Relaxed point defects in Sr3Ti2O7 (I4/mmm)

Each is one defect in a periodic cell, named by the atoms that it adds and removes. Nearby atoms may have rearranged, and its site needn't be the most stable one. Unless it was free, the lattice is the bulk crystal's, which may come from another functional.

One interstitial O atom (O64Sr27Ti18, charge -2), loosely relaxed in r2SCAN:
109
Lattice="11.7066 0 0 0 11.7066 0 5.8533 5.8533 10.1725" pbc="T T T"
O 3.901 0.057 0.005
O 3.901 3.844 0.006
Sr 9.755 5.855 0.024
Sr 9.755 9.752 0.024
O 1.981 7.803 1.768
O 5.821 7.804 1.766
O 11.715 1.95 1.937
O 7.791 1.95 1.94
O 1.95 3.898 1.937
Ti 3.903 3.89 1.944
O 5.853 3.899 1.935
O 9.754 3.863 1.933
O 3.9 5.841 1.93
O 7.805 5.847 1.938
O 11.702 5.847 1.941
Ti 3.902 7.803 1.916
O 3.9 9.769 1.929
O 7.806 9.761 1.938
O 11.701 9.76 1.938
O 1.949 11.708 1.933
Ti 3.902 11.717 1.943
O 5.852 11.708 1.936
O 9.754 11.742 1.934
O 3.899 1.951 1.972
Ti 7.807 3.9 1.983
Ti 11.702 3.9 1.984
Ti 7.776 7.801 2.013
O 9.754 7.803 2.042
Ti 11.732 7.8 2.013
Ti 7.807 11.7 1.984
Ti 11.703 11.7 1.984
Sr 5.806 5.837 3.724
Sr 13.702 5.838 3.722
Sr 5.808 9.766 3.721
Sr 13.703 9.772 3.721
Sr 5.839 13.66 3.727
Sr 9.755 13.656 3.743
Sr 13.671 13.652 3.728
Sr 9.754 5.873 3.827
O 7.395 7.802 3.827
O 12.114 7.805 3.828
Sr 9.754 9.73 3.827
O 3.9 3.899 3.938
O 7.783 3.879 3.937
O 11.729 3.874 3.937
O 3.9 7.805 3.896
O 3.905 11.708 3.937
O 7.781 11.73 3.937
O 11.726 11.731 3.936
O 9.753 7.801 5.069
O 5.829 5.839 6.217
O 13.684 5.839 6.217
O 5.825 9.773 6.216
O 13.684 9.768 6.217
O 5.844 13.656 6.205
O 9.755 13.656 6.241
O 13.667 13.66 6.206
O 9.756 5.438 6.319
Sr 7.821 7.805 6.315
Sr 11.678 7.804 6.314
O 9.759 10.168 6.318
Sr 3.906 3.891 6.416
Sr 7.786 3.856 6.426
Sr 11.724 3.857 6.426
Sr 3.907 7.804 6.401
Sr 3.899 11.722 6.415
Sr 7.788 11.751 6.426
Sr 11.727 11.753 6.425
Ti 9.755 5.828 8.133
O 9.756 7.803 8.101
Ti 9.754 9.781 8.134
O 15.609 5.839 8.214
Ti 5.854 5.858 8.168
O 7.798 5.86 8.206
O 11.714 5.861 8.207
Ti 13.657 5.858 8.167
O 5.819 7.805 8.219
O 13.695 7.804 8.214
O 7.798 9.749 8.205
O 11.713 9.748 8.208
Ti 5.854 9.754 8.166
Ti 13.657 9.755 8.167
O 15.609 9.772 8.214
O 5.85 11.706 8.209
O 13.663 11.705 8.212
Ti 5.843 13.66 8.202
O 7.792 13.658 8.209
Ti 9.754 13.658 8.223
O 11.719 13.657 8.21
Ti 13.667 13.659 8.203
O 15.609 13.659 8.175
O 5.851 15.61 8.211
O 13.663 15.609 8.211
O 9.757 11.736 8.376
O 9.757 15.577 8.376
Sr 7.802 7.804 10.126
Sr 11.707 7.803 10.127
O 13.709 13.657 10.138
O 17.507 13.657 10.138
O 5.853 5.851 10.163
O 13.657 5.853 10.164
Sr 15.609 7.803 10.156
O 5.854 9.758 10.163
O 13.659 9.755 10.164
Sr 7.799 11.7 10.156
Sr 11.711 11.699 10.157
O 9.754 13.658 10.155
Sr 7.798 15.614 10.156
Sr 11.712 15.614 10.157
